Relaxed structures from a DFT study of these cases:
- interstitial F in RuSi (Pm-3m)
- a neutral Ru vacancy in RuSi (Pm-3m)
- F trapped at a vacancy of Ru in RuSi (Pm-3m)
- a neutral Si vacancy in RuSi (Pm-3m)
- F trapped at a vacancy of Si in RuSi (Pm-3m)
- F migration by the interstitial mechanism in RuSi (Pm-3m)

They can include metastable forms, forms that only their symmetry keeps from distorting, and reference structures, such as a clean host or a free molecule. Many lattices were held, and may come from another functional. Learned potentials proposed many of the starting structures, and made any amorphous part.

A supercell (1 F, 54 Ru and 54 Si atoms), relaxed in r2SCAN:
109
Lattice="8.7551 0 8.7551 0 8.7551 8.7551 0 -8.7551 8.7551" pbc="T T T"
Si 1.459 -1.475 4.405
Si 1.459 1.505 4.381
Ru 0 0.001 5.846
Ru 2.917 0.001 5.846
Ru 0.001 2.913 5.883
Ru 2.917 2.913 5.883
Si 1.459 -4.385 7.301
Si 1.459 -1.442 7.297
Si 4.375 -1.439 7.298
Si 1.459 1.465 7.3
Si 4.368 1.459 7.305
Si 1.459 4.364 7.295
Ru 2.927 -2.867 8.747
Ru 0.004 0.02 8.759
Ru 2.913 0.02 8.759
Ru 5.826 0.002 8.756
Ru 0.012 2.923 8.767
Ru 2.905 2.923 8.767
Ru 5.787 2.916 8.755
Si 1.459 -8.12 10.214
F 1.459 -6.543 10.215
Si 4.374 -4.384 10.214
Si 1.459 -4.164 10.214
Si 7.268 -1.473 10.214
Si 1.459 -1.432 10.214
Si 4.377 -1.443 10.214
Si 1.459 1.467 10.214
Si 4.37 1.467 10.214
Si 7.289 1.505 10.214
Si 1.459 4.332 10.214
Si 4.376 4.364 10.214
Si 1.459 7.032 10.214
Ru 2.927 -2.867 11.682
Ru 5.836 -2.921 11.675
Ru 8.745 -2.93 11.684
Ru 0.004 0.02 11.67
Ru 2.913 0.02 11.67
Ru 5.826 0.002 11.673
Ru 8.686 -0.026 11.744
Ru 0.013 2.923 11.662
Ru 2.905 2.924 11.662
Ru 5.787 2.916 11.674
Ru 2.928 5.826 11.684
Ru 5.837 5.835 11.675
Ru 2.987 8.729 11.744
Ru 3.039 -5.735 11.791
Ru 8.634 3.02 11.791
Si 4.387 -7.28 13.141
Si 1.459 -4.385 13.127
Si 4.394 -4.367 13.146
Si 7.297 -4.396 13.133
Si 1.459 -1.443 13.132
Si 4.375 -1.439 13.131
Si 1.459 1.465 13.129
Si 4.368 1.459 13.124
Si 7.286 1.475 13.141
Si 1.459 4.364 13.133
Si 4.376 4.359 13.132
Si 7.279 4.388 13.147
Si 7.266 -1.492 13.161
Si 4.407 7.263 13.161
Ru 0.001 2.913 14.546
Ru 2.917 2.913 14.546
Ru 5.837 -8.747 14.592
Ru 5.837 -5.832 14.592
Ru 2.921 -2.922 14.59
Ru 5.837 -2.919 14.592
Ru 8.752 -2.922 14.594
Ru 0 0.001 14.583
Ru 2.917 0.001 14.583
Ru 5.837 0.008 14.592
Ru 5.837 2.923 14.592
Ru 2.921 5.833 14.594
Ru 5.837 5.836 14.592
Ru 8.752 5.833 14.59
Si 7.286 -7.28 16.043
Si 7.279 -4.367 16.038
Si 1.459 -1.475 16.024
Si 4.407 -1.492 16.023
Si 1.459 1.505 16.047
Si 4.387 1.475 16.042
Si 4.394 4.388 16.038
Si 7.266 7.263 16.023
Si 4.376 -4.396 16.051
Si 7.298 -1.439 16.053
Si 7.305 1.459 16.06
Si 7.297 4.359 16.051
Ru 8.634 -5.736 17.393
Ru 2.987 -0.026 17.44
Ru 3.039 3.019 17.393
Ru 8.686 8.729 17.44
Ru 2.928 -2.93 17.499
Ru 5.837 -2.921 17.509
Ru 8.746 -2.867 17.502
Ru 5.847 0.002 17.511
Ru 5.886 2.916 17.51
Ru 5.836 5.834 17.509
Ru 8.745 5.825 17.5
Si 7.299 -4.384 18.97
Si 4.405 -1.473 18.97
Si 7.296 -1.443 18.97
Si 4.384 1.505 18.97
Si 7.303 1.467 18.97
Si 7.297 4.364 18.97
Ru 8.746 -2.867 20.437
Ru 5.847 0.002 20.428
Ru 5.886 2.916 20.429
Si 7.298 -1.439 21.886
Si 7.305 1.459 21.879

A supercell (1 F, 53 Ru and 54 Si atoms), relaxed in r2SCAN:
108
Lattice="8.7551 0 8.7551 0 8.7551 8.7551 0 -8.7551 8.7551" pbc="T T T"
Ru 0.062 -0.024 3.019
Si 1.48 -1.472 4.389
Si 1.471 1.463 4.386
Ru 0.003 -2.913 5.84
Ru 2.921 -2.913 5.841
Ru 2.917 0.002 5.841
Ru 0.002 2.921 5.828
Ru 2.918 2.916 5.84
Si 1.476 -4.367 7.285
Si 1.454 -1.454 7.302
Si 4.37 -1.467 7.287
Si 1.456 1.463 7.304
Si 4.375 1.459 7.289
Si 1.466 4.386 7.293
Ru 0.048 -5.752 8.729
Ru 5.707 -0.034 8.71
Ru 0.008 2.924 8.749
Ru 2.917 -2.914 8.756
Ru 2.864 0.001 8.756
Ru 2.932 2.922 8.754
Ru 5.87 2.879 8.756
Ru 0.003 5.842 8.757
Ru 2.915 5.842 8.758
F 8.026 0.245 9.043
Si 1.449 -7.332 10.178
Si 1.467 -4.37 10.214
Si 4.378 -4.383 10.204
Si 1.456 -1.452 10.217
Si 4.377 -1.463 10.212
Si 1.461 1.459 10.214
Si 4.39 1.456 10.211
Si 7.364 1.478 10.225
Si 1.466 4.383 10.214
Si 4.38 4.377 10.205
Si 1.393 7.373 10.151
Si 7.31 -1.551 10.284
Ru 5.876 0.001 11.627
Ru 0.004 -5.85 11.659
Ru 2.915 -5.838 11.672
Ru 5.836 -5.835 11.674
Ru 0.002 -2.924 11.675
Ru 2.917 -2.914 11.671
Ru 5.828 -2.927 11.687
Ru 0.012 -0.004 11.681
Ru 2.933 0 11.675
Ru 0.004 2.913 11.666
Ru 2.921 2.914 11.668
Ru 5.838 2.921 11.676
Ru 0.007 5.82 11.687
Ru 2.916 5.84 11.673
Si 4.378 -7.304 13.129
Si 1.464 -4.378 13.131
Si 4.354 -4.368 13.141
Si 7.308 -4.377 13.132
Si 1.467 -1.462 13.142
Si 4.373 -1.454 13.137
Si 7.302 -1.454 13.144
Si 1.467 1.461 13.139
Si 4.379 1.453 13.13
Si 7.303 1.45 13.133
Si 1.472 4.375 13.13
Si 4.367 4.368 13.124
Si 7.308 4.373 13.127
Si 4.381 7.302 13.127
Ru 5.829 -5.823 14.583
Ru 0.004 -2.924 14.585
Ru 2.913 -2.914 14.596
Ru 5.838 -2.913 14.596
Ru 0.008 0.004 14.593
Ru 2.916 0.003 14.594
Ru 5.833 0.002 14.574
Ru 0.007 2.933 14.571
Ru 2.916 2.918 14.593
Ru 5.838 2.917 14.592
Ru 5.832 5.832 14.586
Ru 8.749 0.005 14.651
Si 7.31 -7.224 15.962
Si 4.364 -1.463 16.045
Si 4.37 1.463 16.044
Si 7.298 4.371 16.05
Si 7.307 7.243 15.996
Si 4.374 -4.37 16.057
Si 7.3 -4.362 16.054
Si 7.292 -1.453 16.056
Si 1.383 1.39 16.135
Si 7.294 1.46 16.053
Si 4.381 4.369 16.057
Si 1.345 -1.346 16.164
Ru 5.833 -2.931 17.511
Ru 8.751 -2.867 17.513
Ru 2.91 0.005 17.515
Ru 5.823 -0.007 17.499
Ru 8.727 0.025 17.539
Ru 2.939 2.924 17.51
Ru 5.849 2.913 17.51
Ru 5.842 5.835 17.513
Si 7.302 -4.372 18.962
Si 4.371 -1.464 18.974
Si 7.294 -1.457 18.97
Si 4.379 1.462 18.973
Si 7.296 1.461 18.971
Si 7.297 4.364 18.971
Ru 5.838 -2.918 20.427
Ru 2.945 0 20.436
Ru 5.852 0.001 20.42
Si 7.298 -1.459 21.883
Si 7.298 1.46 21.877
Ru 5.845 0.005 23.34

A supercell (1 F, 53 Ru and 54 Si atoms), relaxed in r2SCAN:
108
Lattice="8.7551 0 8.7551 0 8.7551 8.7551 0 -8.7551 8.7551" pbc="T T T"
Ru 0 -2.925 2.944
Ru 0.006 -0.005 2.921
Ru 2.926 0 2.944
Ru 0.003 2.915 2.92
Si 1.463 -1.462 4.38
Si 1.464 1.464 4.373
Ru 0.005 -5.84 5.848
Ru 2.919 -2.919 5.838
Ru 5.839 -0.004 5.847
Ru 0.003 2.931 5.839
Ru 2.918 2.918 5.841
Ru 0.001 -2.914 5.855
Ru 2.914 -0.001 5.855
Si 1.461 -4.364 7.3
Si 1.461 -1.46 7.299
Si 4.365 -1.46 7.3
Si 1.46 1.457 7.298
Si 4.37 1.459 7.3
Si 1.453 4.373 7.304
Ru 0.026 -0.024 8.733
Ru 0.004 -5.842 8.765
Ru 2.935 -5.817 8.767
Ru 2.913 -2.913 8.764
Ru 5.818 -2.934 8.766
Ru 2.925 0.003 8.771
Ru 5.844 -0.004 8.764
Ru 0.003 2.869 8.757
Ru 2.921 2.923 8.761
Ru 5.829 2.927 8.764
Ru 2.912 5.843 8.764
Si 1.389 -7.383 10.143
Si 7.385 -1.387 10.141
Si 7.411 1.345 10.106
Si 1.46 -4.383 10.226
Si 4.376 -4.376 10.232
Si 1.459 -1.458 10.22
Si 4.384 -1.46 10.226
Si 1.462 1.452 10.216
Si 4.387 1.461 10.226
Si 1.462 4.37 10.227
Si 4.377 4.379 10.224
Si 1.416 7.34 10.195
Ru 0.003 -0.002 11.628
Ru 2.919 -5.838 11.674
Ru 0 -2.921 11.693
Ru 2.914 -2.913 11.68
Ru 5.838 -2.919 11.673
Ru 2.922 0.001 11.693
Ru 5.841 -0.003 11.674
Ru 0.002 2.912 11.678
Ru 2.917 2.916 11.676
Ru 5.841 2.915 11.671
Ru 2.916 5.839 11.672
Si 4.371 -7.302 13.139
Si 1.452 -4.377 13.139
Si 4.369 -4.368 13.125
Si 7.303 -4.371 13.139
Si 1.459 -1.458 13.15
Si 4.378 -1.452 13.139
Si 7.291 -1.464 13.128
Si 1.459 1.464 13.137
Si 4.386 1.453 13.134
Si 7.292 1.464 13.122
Si 1.451 4.382 13.137
Si 4.386 4.37 13.112
Si 7.303 4.37 13.134
Si 4.373 7.305 13.136
Ru 5.832 -5.831 14.59
Ru 0.001 -2.875 14.63
Ru 2.922 -2.922 14.596
Ru 5.838 -2.918 14.596
Ru 2.875 0 14.63
Ru 5.824 -0.002 14.594
Ru 8.748 0.007 14.583
Ru 2.933 2.928 14.587
Ru 5.843 2.913 14.597
Ru 5.827 5.822 14.586
Si 7.228 -7.228 16.066
Si 4.374 -4.373 16.067
Si 7.297 -4.37 16.056
Si 1.478 -1.477 16.131
Si 4.383 -1.452 16.059
Si 7.3 -1.459 16.053
Si 4.393 1.454 16.059
Si 7.303 1.453 16.05
Si 1.542 1.555 16.074
Si 4.379 4.377 16.067
Si 7.302 4.363 16.059
Si 7.2 7.215 16.073
F 0.242 -0.234 16.743
Ru 5.833 -2.92 17.517
Ru 8.752 -2.923 17.526
Ru 5.888 -0.003 17.512
Ru 5.841 2.915 17.517
Ru 3.002 0.019 17.565
Ru 8.737 5.756 17.565
Si 7.295 -4.386 18.982
Si 4.386 -1.461 18.983
Si 7.304 -1.461 18.971
Si 4.388 1.47 18.991
Si 7.303 1.454 18.969
Si 7.287 4.368 18.991
Ru 5.84 -2.916 20.432
Ru 5.843 -0.001 20.433
Ru 5.842 2.914 20.435
Si 7.291 -1.459 21.892
Si 7.29 1.465 21.888
Ru 8.723 0.031 23.222

A supercell (1 F, 54 Ru and 53 Si atoms), relaxed in r2SCAN:
108
Lattice="8.7551 0 8.7551 0 8.7551 8.7551 0 -8.7551 8.7551" pbc="T T T"
Si 1.459 -1.408 4.379
F 1.461 1.459 4.378
Ru 0.004 -2.942 5.833
Ru 2.972 -0.053 5.899
Si 1.46 1.459 7.247
Si 1.46 -4.382 7.292
Si 1.46 -1.455 7.292
Si 4.366 -1.446 7.283
Si 4.374 1.459 7.292
Si 1.46 4.373 7.292
Ru 0.004 -5.841 8.73
Ru 0.002 -2.919 8.754
Ru 2.92 -2.918 8.756
Ru 5.839 -2.916 8.754
Ru 0.005 0.004 8.783
Ru 2.915 0.004 8.783
Ru 5.837 0.003 8.756
Ru 0.005 2.914 8.783
Ru 2.915 2.915 8.783
Ru 5.837 2.92 8.756
Ru 0.003 5.836 8.754
Ru 2.92 5.837 8.756
Si 1.46 -4.382 10.22
Si 4.365 -4.39 10.229
Si 1.46 -1.455 10.22
Si 4.378 -1.458 10.217
Si 7.31 -1.446 10.228
Si 1.46 1.459 10.214
Si 4.374 1.459 10.22
Si 7.301 1.459 10.22
Si 1.46 4.373 10.22
Si 4.377 4.377 10.217
Si 1.46 7.3 10.22
Si 1.46 -7.296 10.265
Ru 2.972 -5.784 11.614
Ru 8.702 -0.054 11.614
Ru 0.005 -2.895 11.677
Ru 2.915 -2.896 11.678
Ru 5.837 -2.919 11.673
Ru 0.007 0.007 11.683
Ru 2.913 0.006 11.682
Ru 5.814 0.004 11.678
Ru 0.007 2.912 11.682
Ru 2.913 2.912 11.683
Ru 5.814 2.914 11.678
Ru 0.005 5.814 11.677
Ru 2.915 5.814 11.678
Ru 5.837 5.836 11.673
Si 4.327 -7.296 13.134
Si 1.46 -4.429 13.133
Si 4.368 -4.388 13.133
Si 7.301 -4.382 13.133
Si 1.46 -1.46 13.133
Si 4.374 -1.455 13.133
Si 7.307 -1.449 13.133
Si 1.46 1.459 13.134
Si 4.379 1.459 13.134
Si 7.347 1.46 13.133
Si 1.46 4.378 13.133
Si 4.374 4.373 13.133
Si 7.307 4.367 13.133
Si 4.367 7.306 13.133
Ru 5.861 -5.842 14.589
Ru 0.004 -2.896 14.588
Ru 2.914 -2.895 14.589
Ru 5.837 -2.92 14.589
Ru 0.007 0.006 14.585
Ru 2.913 0.006 14.585
Ru 5.814 0.003 14.589
Ru 0.007 2.912 14.585
Ru 2.913 2.912 14.585
Ru 5.815 2.914 14.589
Ru 2.915 5.813 14.589
Ru 5.837 5.836 14.588
Ru 2.973 -5.784 14.653
Ru 8.703 -0.054 14.654
Ru 8.703 2.971 14.653
Si 7.301 -7.296 16.047
Si 4.366 -4.39 16.038
Si 7.298 -4.378 16.049
Si 1.46 -1.455 16.047
Si 4.378 -1.458 16.049
Si 7.309 -1.447 16.038
Si 4.374 1.46 16.047
Si 7.301 1.459 16.047
Si 4.378 4.377 16.049
Si 7.31 4.365 16.038
Si 7.298 7.297 16.049
Si 1.46 1.459 16.054
Ru 5.839 -2.916 17.508
Ru 0.004 0.003 17.485
Ru 2.915 0.004 17.485
Ru 5.837 0.003 17.511
Ru 2.915 2.915 17.485
Ru 5.837 2.92 17.511
Si 7.31 -4.39 18.983
Si 7.298 -1.458 18.972
Si 4.366 -1.446 18.984
Si 4.374 1.46 18.976
Si 7.301 1.459 18.976
Si 7.298 4.377 18.972
Ru 8.702 -5.784 20.369
Ru 2.972 -0.053 20.369
Ru 5.861 0.004 20.433
Ru 5.861 2.914 20.433
Si 7.301 -1.455 21.888
Si 7.296 1.459 21.889
Ru 5.861 0.003 23.344
